Relaxed point defects in FeNiLi3Sc3O8 (P2)

Each is one defect in a periodic cell, named by the atoms that it adds and removes. Nearby atoms may have rearranged, and its site needn't be the most stable one. Unless it was free, the lattice is the bulk crystal's, which may come from another functional.

One Ni vacancy (Fe8Li24Ni7O64Sc24, net moment 20 μB), relaxed in r2SCAN+U:
127
Lattice="11.9119 0 0.0334 -5.9103 -8.8547 -5.9872 -11.7294 -17.7095 -23.9155" pbc="T T T"
Li -16.189 -24.556 -28.373
Li -10.195 -24.52 -28.39
Sc -13.213 -24.4 -28.38
Sc -7.215 -24.407 -28.318
O -11.713 -24.301 -26.907
O -5.757 -24.153 -26.878
Li -8.725 -22.15 -26.89
Li -14.691 -22.149 -26.91
Sc -11.707 -22.14 -26.901
O -10.233 -22.316 -25.412
O -4.275 -22.289 -25.377
O -13.195 -21.964 -25.408
O -7.251 -21.931 -25.397
Sc -8.762 -22.123 -23.907
Li -5.776 -22.038 -23.904
O -8.761 -20.005 -23.905
O -2.807 -20.003 -23.904
O -5.776 -19.753 -23.901
O -11.744 -19.702 -23.9
Fe -8.703 -17.786 -23.918
Fe -2.853 -17.764 -23.921
Fe 0.178 -17.706 -23.773
O -10.251 -17.769 -22.496
O -1.41 -17.65 -22.536
Sc -10.279 -19.858 -22.354
Sc -4.274 -19.858 -22.385
Li -7.28 -19.812 -22.394
O -7.34 -17.669 -22.392
Li -1.293 -19.742 -22.345
O -4.309 -17.75 -22.323
O -8.804 -19.787 -20.908
O -2.793 -19.775 -20.918
Ni -8.857 -17.708 -20.922
Ni -5.813 -17.713 -20.934
Ni -2.77 -17.703 -20.904
O -8.804 -15.632 -20.934
O -2.794 -15.627 -20.892
O -7.298 -17.749 -19.528
O -4.328 -17.665 -19.507
Sc -10.293 -15.555 -19.494
Li -7.317 -15.663 -19.434
Li -1.311 -15.669 -19.447
Sc -4.299 -15.562 -19.439
O -1.426 -17.758 -19.251
O -10.201 -17.65 -19.276
Fe -5.82 -17.702 -17.953
Fe 0.137 -17.701 -17.971
Fe -2.898 -17.652 -17.89
O -5.824 -15.658 -17.931
O 0.124 -15.71 -17.922
O -8.802 -15.409 -17.938
O -2.853 -15.41 -17.905
Li -5.822 -13.407 -17.924
Sc -8.806 -13.294 -17.938
Li -10.294 -15.634 -16.452
Li -4.35 -15.58 -16.42
Sc -7.345 -15.543 -16.424
Sc -1.379 -15.535 -16.403
O -7.322 -13.484 -16.437
O -1.351 -13.447 -16.427
O -4.347 -13.134 -16.442
O 1.611 -13.098 -16.406
O -5.833 -15.499 -14.952
Li -8.815 -13.294 -14.953
O 0.12 -15.437 -14.92
Sc -5.845 -13.299 -14.94
Li -2.869 -13.282 -14.933
Sc 0.117 -13.27 -14.924
O -5.846 -11.262 -14.938
O 0.106 -11.119 -14.934
Sc -1.41 -11.003 -13.456
Sc 4.586 -11.004 -13.477
Li -4.401 -10.877 -13.488
O -4.364 -13.486 -13.447
O 1.582 -13.455 -13.422
O -7.341 -13.116 -13.441
O -1.381 -13.097 -13.443
Li 1.608 -10.887 -13.436
Sc -8.832 -13.265 -11.97
O -5.851 -10.837 -11.969
Li 0.093 -13.186 -11.937
O -2.875 -11.147 -11.936
O 3.074 -11.147 -11.933
O 0.095 -10.893 -11.943
Fe -2.829 -8.909 -11.924
Sc -4.368 -11.028 -10.448
Li -1.398 -10.965 -10.443
Sc 1.597 -11.022 -10.433
Li 4.548 -10.911 -10.442
O -4.458 -8.895 -10.427
O 1.625 -8.887 -10.41
O -1.455 -8.818 -10.429
O 4.631 -8.806 -10.404
O 0.074 -11.065 -8.962
O -2.926 -10.929 -8.963
O 3.069 -10.926 -8.95
Ni -5.865 -8.858 -8.951
Ni -2.927 -8.851 -8.965
Ni 0.085 -8.858 -8.974
O -2.925 -6.774 -8.964
Ni 3.097 -8.85 -8.946
O 3.069 -6.773 -8.944
O -1.417 -8.888 -7.566
O 4.616 -8.897 -7.467
O 1.606 -8.82 -7.502
Li -1.435 -6.802 -7.471
Sc -4.388 -6.674 -7.483
Sc 1.573 -6.689 -7.476
O -4.414 -8.814 -7.437
Li 4.531 -6.786 -7.436
Fe 0.044 -8.85 -5.975
O 0.045 -6.806 -5.974
O -2.923 -6.56 -5.989
O 3.026 -6.554 -5.96
Li 0.047 -4.556 -5.976
Sc 3.032 -4.438 -5.963
O 6.01 -6.86 -5.939
O -1.453 -4.611 -4.476
O 4.502 -4.58 -4.477
O 1.509 -4.253 -4.481
O 7.479 -4.222 -4.456
Sc 5.977 -4.402 -2.967
O 0.031 -2.272 -2.977
Sc 10.42 -2.173 -1.473
Li 1.49 -2.111 -1.488
Sc 4.455 -2.147 -1.496
Li 7.452 -2.114 -1.489
